Relaxed structures: Fm-3m YSb(100) on Pnma YF3(010)

3 cells of YSb(100) on 2 of YF3(010), with [011] along [001]; the film is strained by −0.9% and −3.0% in the plane and +0.6% along its normal. The learned potential PET-MAD placed the film on the substrate, for up to three pairs of terminations. DFT then relaxed up to 6 Å on each side of the interface, with the rest of the substrate held and the rest of the film rigid, and the same atoms of each slab alone.

The interface (72 F, 12 Sb and 36 Y atoms), relaxed in r2SCAN+rVV10:
120
Lattice="4.3396 0 0 0 12.7395 0 0 0 44.8" pbc="T T F"
F 3.741 1.006 6.638
F 2.769 4.191 6.638
F 3.741 7.376 6.638
F 2.769 10.561 6.638
F 1.725 0.131 7.862
Y 2.512 2.375 7.906
F 0.448 3.318 7.863
Y 3.999 5.559 7.905
F 1.725 6.501 7.862
Y 2.512 8.745 7.906
F 0.448 9.688 7.863
Y 3.999 11.929 7.905
F 3.79 1.052 9.222
F 2.72 4.237 9.224
F 3.79 7.422 9.222
F 2.72 10.607 9.224
F 1.651 2.14 10.057
F 0.52 5.327 10.057
F 1.651 8.51 10.057
F 0.52 11.697 10.057
Y 0.273 0.836 11.349
Y 1.893 4.021 11.349
Y 0.273 7.206 11.349
Y 1.893 10.391 11.349
F 3.97 3.051 11.358
F 2.541 6.234 11.359
F 3.97 9.421 11.358
F 2.541 12.603 11.359
F 1.659 2.127 12.638
F 0.511 5.311 12.638
F 1.659 8.496 12.638
F 0.511 11.681 12.638
F 3.829 1.058 13.5
F 2.68 4.243 13.5
F 3.829 7.428 13.5
F 2.68 10.613 13.5
F 1.801 0.134 14.777
Y 2.441 2.351 14.777
F 0.369 3.319 14.777
Y 4.068 5.535 14.777
F 1.801 6.504 14.777
Y 2.441 8.72 14.777
F 0.369 9.689 14.777
Y 4.068 11.905 14.777
F 3.829 1.058 16.055
F 2.68 4.243 16.055
F 3.829 7.428 16.055
F 2.68 10.613 16.055
F 1.659 2.127 16.918
F 0.511 5.311 16.918
F 1.659 8.496 16.918
F 0.511 11.681 16.918
Y 0.272 0.834 18.195
F 3.97 3.051 18.195
Y 1.898 4.019 18.195
F 2.539 6.236 18.195
Y 0.272 7.204 18.195
F 3.97 9.42 18.195
Y 1.898 10.389 18.195
F 2.539 12.605 18.195
F 1.659 2.127 19.473
F 0.511 5.311 19.473
F 1.659 8.496 19.473
F 0.511 11.681 19.473
F 3.829 1.058 20.335
F 2.68 4.243 20.335
F 3.829 7.428 20.335
F 2.68 10.613 20.335
F 1.798 0.112 21.601
Y 2.456 2.349 21.561
F 0.37 3.348 21.605
Y 4.073 5.562 21.614
F 1.791 6.531 21.63
F 0.371 9.677 21.635
Y 4.067 11.881 21.628
Y 2.432 8.727 21.667
F 3.837 1.042 22.834
F 2.658 4.28 22.83
F 3.81 7.437 22.95
F 2.691 10.584 22.941
F 1.663 2.104 23.625
F 0.503 5.355 23.805
F 0.541 11.669 23.814
F 1.599 8.524 23.895
F 3.958 3.093 24.876
Y 1.915 3.97 24.918
Y 0.247 0.894 24.952
F 2.658 12.557 24.987
F 2.57 6.243 25.092
Y 0.274 7.165 25.169
F 3.87 9.434 25.157
Y 1.868 10.43 25.187
F 1.616 2.144 26.09
F 0.773 5.052 26.42
F 0.751 12.102 26.443
F 1.43 8.574 26.483
Sb 3.301 2.284 28.601
Sb 3.273 6.574 28.592
Sb 3.232 10.742 28.602
Y 1.095 0.132 28.71
Y 1.079 4.439 28.728
Y 1.092 8.653 28.816
Y 3.279 2.287 31.749
Sb 1.099 0.162 31.811
Sb 1.109 4.417 31.816
Y 3.277 6.538 31.757
Y 3.26 10.783 31.755
Sb 1.097 8.659 31.869
Y 1.104 0.165 34.948
Sb 3.272 2.288 34.862
Y 1.104 4.411 34.948
Sb 3.272 6.535 34.862
Y 1.104 8.658 34.948
Sb 3.272 10.781 34.862
Y 3.269 2.291 37.861
Y 3.269 6.537 37.861
Y 3.269 10.784 37.861
Sb 1.1 0.167 38.14
Sb 1.1 4.413 38.14
Sb 1.1 8.66 38.14

The strained slab of Fm-3m YSb(100) alone (12 Sb and 12 Y atoms), relaxed in r2SCAN+rVV10:
24
Lattice="4.3396 0 0 0 12.7395 0 0 0 23.04" pbc="T T F"
Sb 3.276 2.284 6.733
Sb 3.276 6.53 6.733
Sb 3.276 10.777 6.733
Y 1.107 0.16 6.983
Y 1.107 4.407 6.983
Y 1.107 8.653 6.983
Y 3.277 2.283 9.913
Y 3.277 6.53 9.913
Y 3.277 10.776 9.913
Sb 1.107 0.16 10.008
Sb 1.107 4.406 10.008
Sb 1.107 8.653 10.008
Sb 3.278 2.282 13.026
Sb 3.278 6.528 13.026
Sb 3.278 10.775 13.026
Y 1.109 0.158 13.112
Y 1.109 4.404 13.112
Y 1.109 8.651 13.112
Y 3.275 2.284 16.025
Y 3.275 6.53 16.025
Y 3.275 10.777 16.025
Sb 1.106 0.16 16.304
Sb 1.106 4.407 16.304
Sb 1.106 8.653 16.304
